Relaxed surfaces of N3Ti4Pd2 (P-3m1)

Miller indices refer to the conventional cell with roughly a = 2.9 Å, c = 13.7 Å. A slab's termination, or an adsorbate's site, needn't be the most stable one. Unless it was free, the lattice is the bulk crystal's, which may come from another functional.

A (0001) slab (3 N, 2 Pd and 4 Ti atoms), relaxed in r2SCAN:
9
Lattice="2.9634 0 0 -1.4817 2.5664 0 0 0 26.0867" pbc="T T F"
Pd 1.482 0.855 7.386
Ti 0 0 9.416
N 0 1.711 10.569
Ti 1.482 0.855 11.782
N 0 0 13.043
Ti 0 1.711 14.305
N 1.482 0.855 15.517
Ti 0 0 16.671
Pd 0 1.711 18.701

A (0001) slab with H added as an adsorbate (1 H, 21 N, 14 Pd and 28 Ti atoms), relaxed in r2SCAN with the first 35 atoms held:
64
Lattice="-1.4817 7.6992 0 -7.4086 2.5664 0 0 0 26.0867" pbc="T T F"
Pd -1.482 0.855 6.136
Pd -5.927 3.422 6.136
Pd -2.963 3.422 6.136
Pd -7.409 5.988 6.136
Pd -4.445 5.988 6.136
Pd -1.482 5.988 6.136
Pd -5.927 8.555 6.136
Ti 0 0 8.166
Ti -4.445 2.566 8.166
Ti -1.482 2.566 8.166
Ti -5.927 5.133 8.166
Ti -2.963 5.133 8.166
Ti -7.409 7.699 8.166
Ti -4.445 7.699 8.166
N -2.963 1.711 9.319
N -7.409 4.277 9.319
N -4.445 4.277 9.319
N -1.482 4.277 9.319
N -5.927 6.844 9.319
N -2.963 6.844 9.319
N -7.409 9.41 9.319
Ti -1.482 0.855 10.532
Ti -5.927 3.422 10.532
Ti -2.963 3.422 10.532
Ti -7.409 5.988 10.532
Ti -4.445 5.988 10.532
Ti -1.482 5.988 10.532
Ti -5.927 8.555 10.532
N 0 0 11.793
N -4.445 2.566 11.793
N -1.482 2.566 11.793
N -5.927 5.133 11.793
N -2.963 5.133 11.793
N -7.409 7.699 11.793
N -4.445 7.699 11.793
Ti -1.481 4.28 13.05
Ti -5.926 6.844 13.047
Ti -2.96 1.71 13.05
Ti -7.408 4.274 13.056
Ti -4.447 4.276 13.05
Ti -2.961 6.846 13.056
Ti -7.411 9.411 13.056
N -1.478 0.853 14.277
N -5.93 3.421 14.276
N -2.963 3.422 14.257
N -7.408 5.988 14.262
N -4.444 5.989 14.262
N -1.48 5.993 14.276
N -5.927 8.555 14.262
Ti 0.001 0 15.437
Ti -4.438 2.569 15.414
Ti -1.486 2.571 15.414
Ti -5.92 5.139 15.416
Ti -2.964 5.126 15.414
Ti -7.406 7.691 15.416
Ti -4.453 7.702 15.416
Pd -2.962 1.712 17.438
Pd -4.444 4.277 17.437
Pd -1.482 4.277 17.438
Pd -5.926 6.844 17.446
Pd -7.412 4.377 17.485
Pd -3.046 6.79 17.485
Pd -7.318 9.364 17.485
H -7.407 2.566 17.674

A (0001) slab with H added as an adsorbate (1 H, 21 N, 14 Pd and 28 Ti atoms), relaxed in r2SCAN with the first 35 atoms held:
64
Lattice="-1.4817 7.6992 0 -7.4086 2.5664 0 0 0 26.0867" pbc="T T F"
Pd -1.482 0.855 6.136
Pd -5.927 3.422 6.136
Pd -2.963 3.422 6.136
Pd -7.409 5.988 6.136
Pd -4.445 5.988 6.136
Pd -1.482 5.988 6.136
Pd -5.927 8.555 6.136
Ti 0 0 8.166
Ti -4.445 2.566 8.166
Ti -1.482 2.566 8.166
Ti -5.927 5.133 8.166
Ti -2.963 5.133 8.166
Ti -7.409 7.699 8.166
Ti -4.445 7.699 8.166
N -2.963 1.711 9.319
N -7.409 4.277 9.319
N -4.445 4.277 9.319
N -1.482 4.277 9.319
N -5.927 6.844 9.319
N -2.963 6.844 9.319
N -7.409 9.41 9.319
Ti -1.482 0.855 10.532
Ti -5.927 3.422 10.532
Ti -2.963 3.422 10.532
Ti -7.409 5.988 10.532
Ti -4.445 5.988 10.532
Ti -1.482 5.988 10.532
Ti -5.927 8.555 10.532
N 0 0 11.793
N -4.445 2.566 11.793
N -1.482 2.566 11.793
N -5.927 5.133 11.793
N -2.963 5.133 11.793
N -7.409 7.699 11.793
N -4.445 7.699 11.793
Ti -4.445 4.277 13.047
Ti -1.481 4.278 13.05
Ti -5.927 6.844 13.05
Ti -7.409 9.409 13.05
Ti -2.96 1.71 13.055
Ti -7.411 4.275 13.055
Ti -2.964 6.847 13.055
N -1.482 0.855 14.286
N -5.932 3.423 14.262
N -2.962 3.417 14.262
N -7.41 5.988 14.266
N -4.442 5.992 14.262
N -1.481 5.99 14.266
N -5.926 8.553 14.266
Ti -4.454 2.57 15.407
Ti -1.482 2.579 15.424
Ti -5.92 5.139 15.407
Ti -2.962 5.123 15.407
Ti -7.409 7.699 15.419
Ti -4.456 7.693 15.424
Ti -8.879 10.259 15.424
H -1.482 0.855 17.268
Pd -4.445 4.277 17.44
Pd -1.476 4.287 17.445
Pd -5.938 6.844 17.445
Pd -7.403 9.401 17.445
Pd -3.047 1.768 17.472
Pd -7.317 4.321 17.472
Pd -2.971 6.743 17.472

A (0001) slab with H added as an adsorbate (1 H, 21 N, 14 Pd and 28 Ti atoms), relaxed in r2SCAN with the first 35 atoms held:
64
Lattice="-1.4817 7.6992 0 -7.4086 2.5664 0 0 0 26.0867" pbc="T T F"
Pd -1.482 0.855 6.136
Pd -5.927 3.422 6.136
Pd -2.963 3.422 6.136
Pd -7.409 5.988 6.136
Pd -4.445 5.988 6.136
Pd -1.482 5.988 6.136
Pd -5.927 8.555 6.136
Ti 0 0 8.166
Ti -4.445 2.566 8.166
Ti -1.482 2.566 8.166
Ti -5.927 5.133 8.166
Ti -2.963 5.133 8.166
Ti -7.409 7.699 8.166
Ti -4.445 7.699 8.166
N -2.963 1.711 9.319
N -7.409 4.277 9.319
N -4.445 4.277 9.319
N -1.482 4.277 9.319
N -5.927 6.844 9.319
N -2.963 6.844 9.319
N -7.409 9.41 9.319
Ti -1.482 0.855 10.532
Ti -5.927 3.422 10.532
Ti -2.963 3.422 10.532
Ti -7.409 5.988 10.532
Ti -4.445 5.988 10.532
Ti -1.482 5.988 10.532
Ti -5.927 8.555 10.532
N 0 0 11.793
N -4.445 2.566 11.793
N -1.482 2.566 11.793
N -5.927 5.133 11.793
N -2.963 5.133 11.793
N -7.409 7.699 11.793
N -4.445 7.699 11.793
Ti -2.966 1.713 13.053
Ti -7.409 4.277 13.051
Ti -4.445 4.28 13.053
Ti -1.484 4.276 13.053
Ti -5.924 6.845 13.053
Ti -2.961 6.843 13.053
Ti -7.41 9.407 13.053
N -1.481 0.855 14.264
N -5.927 3.422 14.264
N -2.964 3.421 14.265
N -7.409 5.988 14.264
N -4.446 5.989 14.265
N -1.481 5.988 14.265
N -5.927 8.555 14.27
Ti -7.407 2.58 15.425
Ti -4.44 2.569 15.419
Ti -1.471 2.558 15.425
Ti -5.939 5.128 15.425
Ti -2.963 5.133 15.417
Ti -7.414 7.702 15.419
Ti -4.445 7.694 15.419
Pd -4.456 4.28 17.45
Pd -1.479 4.267 17.45
Pd -2.956 6.852 17.45
Pd -2.955 1.712 17.452
Pd -7.409 4.277 17.476
Pd -5.93 6.836 17.452
Pd -7.414 9.417 17.452
H -7.409 4.277 19.101

A (0001) slab with OH added as an adsorbate (1 H, 21 N, 1 O, 14 Pd and 28 Ti atoms), relaxed in r2SCAN with the first 35 atoms held:
65
Lattice="-1.4817 7.6992 0 -7.4086 2.5664 0 0 0 26.0867" pbc="T T F"
Pd -1.482 0.855 6.136
Pd -5.927 3.422 6.136
Pd -2.963 3.422 6.136
Pd -7.409 5.988 6.136
Pd -4.445 5.988 6.136
Pd -1.482 5.988 6.136
Pd -5.927 8.555 6.136
Ti 0 0 8.166
Ti -4.445 2.566 8.166
Ti -1.482 2.566 8.166
Ti -5.927 5.133 8.166
Ti -2.963 5.133 8.166
Ti -7.409 7.699 8.166
Ti -4.445 7.699 8.166
N -2.963 1.711 9.319
N -7.409 4.277 9.319
N -4.445 4.277 9.319
N -1.482 4.277 9.319
N -5.927 6.844 9.319
N -2.963 6.844 9.319
N -7.409 9.41 9.319
Ti -1.482 0.855 10.532
Ti -5.927 3.422 10.532
Ti -2.963 3.422 10.532
Ti -7.409 5.988 10.532
Ti -4.445 5.988 10.532
Ti -1.482 5.988 10.532
Ti -5.927 8.555 10.532
N 0 0 11.793
N -4.445 2.566 11.793
N -1.482 2.566 11.793
N -5.927 5.133 11.793
N -2.963 5.133 11.793
N -7.409 7.699 11.793
N -4.445 7.699 11.793
Ti -2.963 1.713 13.054
Ti -7.409 4.276 13.053
Ti -4.446 4.278 13.054
Ti -1.482 4.277 13.059
Ti -5.929 6.843 13.054
Ti -2.962 6.842 13.054
Ti -7.407 9.411 13.054
N -1.481 0.855 14.266
N -5.927 3.422 14.264
N -2.965 3.423 14.268
N -7.409 5.987 14.268
N -4.446 5.987 14.266
N -1.48 5.989 14.268
N -5.927 8.556 14.266
Ti -4.443 2.569 15.415
Ti -1.463 2.557 15.426
Ti -5.931 5.134 15.415
Ti -2.981 5.122 15.426
Ti -7.41 7.72 15.426
Ti -4.445 7.699 15.414
Ti -1.48 7.696 15.415
Pd -2.961 1.708 17.44
Pd -1.481 4.277 17.442
Pd -5.925 6.848 17.44
Pd -2.968 6.844 17.44
Pd -7.374 4.263 17.461
Pd -4.472 4.256 17.461
Pd -7.414 9.447 17.461
O -5.93 3.422 19.047
H -5.944 3.417 20.009

A (0001) slab with OH added as an adsorbate (1 H, 21 N, 1 O, 14 Pd and 28 Ti atoms), relaxed in r2SCAN with the first 35 atoms held:
65
Lattice="-1.4817 7.6992 0 -7.4086 2.5664 0 0 0 26.0867" pbc="T T F"
Pd -1.482 0.855 6.136
Pd -5.927 3.422 6.136
Pd -2.963 3.422 6.136
Pd -7.409 5.988 6.136
Pd -4.445 5.988 6.136
Pd -1.482 5.988 6.136
Pd -5.927 8.555 6.136
Ti 0 0 8.166
Ti -4.445 2.566 8.166
Ti -1.482 2.566 8.166
Ti -5.927 5.133 8.166
Ti -2.963 5.133 8.166
Ti -7.409 7.699 8.166
Ti -4.445 7.699 8.166
N -2.963 1.711 9.319
N -7.409 4.277 9.319
N -4.445 4.277 9.319
N -1.482 4.277 9.319
N -5.927 6.844 9.319
N -2.963 6.844 9.319
N -7.409 9.41 9.319
Ti -1.482 0.855 10.532
Ti -5.927 3.422 10.532
Ti -2.963 3.422 10.532
Ti -7.409 5.988 10.532
Ti -4.445 5.988 10.532
Ti -1.482 5.988 10.532
Ti -5.927 8.555 10.532
N 0 0 11.793
N -4.445 2.566 11.793
N -1.482 2.566 11.793
N -5.927 5.133 11.793
N -2.963 5.133 11.793
N -7.409 7.699 11.793
N -4.445 7.699 11.793
Ti -2.961 1.711 13.058
Ti -7.409 4.277 13.051
Ti -4.446 4.275 13.058
Ti -1.483 4.279 13.058
Ti -5.927 6.844 13.053
Ti -2.963 6.844 13.051
Ti -7.409 9.411 13.051
N -1.481 0.854 14.267
N -5.928 3.422 14.266
N -2.963 3.422 14.27
N -7.409 5.99 14.265
N -4.445 5.987 14.265
N -1.481 5.99 14.267
N -5.925 8.555 14.265
Ti 0 0 15.401
Ti -4.451 2.555 15.421
Ti -1.469 2.567 15.421
Ti -5.945 5.131 15.424
Ti -2.97 5.144 15.421
Ti -7.401 7.716 15.424
Ti -4.434 7.684 15.424
Pd -2.968 1.716 17.44
Pd -4.438 4.279 17.44
Pd -1.483 4.27 17.44
Pd -5.926 6.843 17.441
Pd -7.408 4.255 17.459
Pd -2.945 6.854 17.459
Pd -7.426 9.42 17.459
O -7.408 2.568 19.026
H -7.408 2.573 19.988
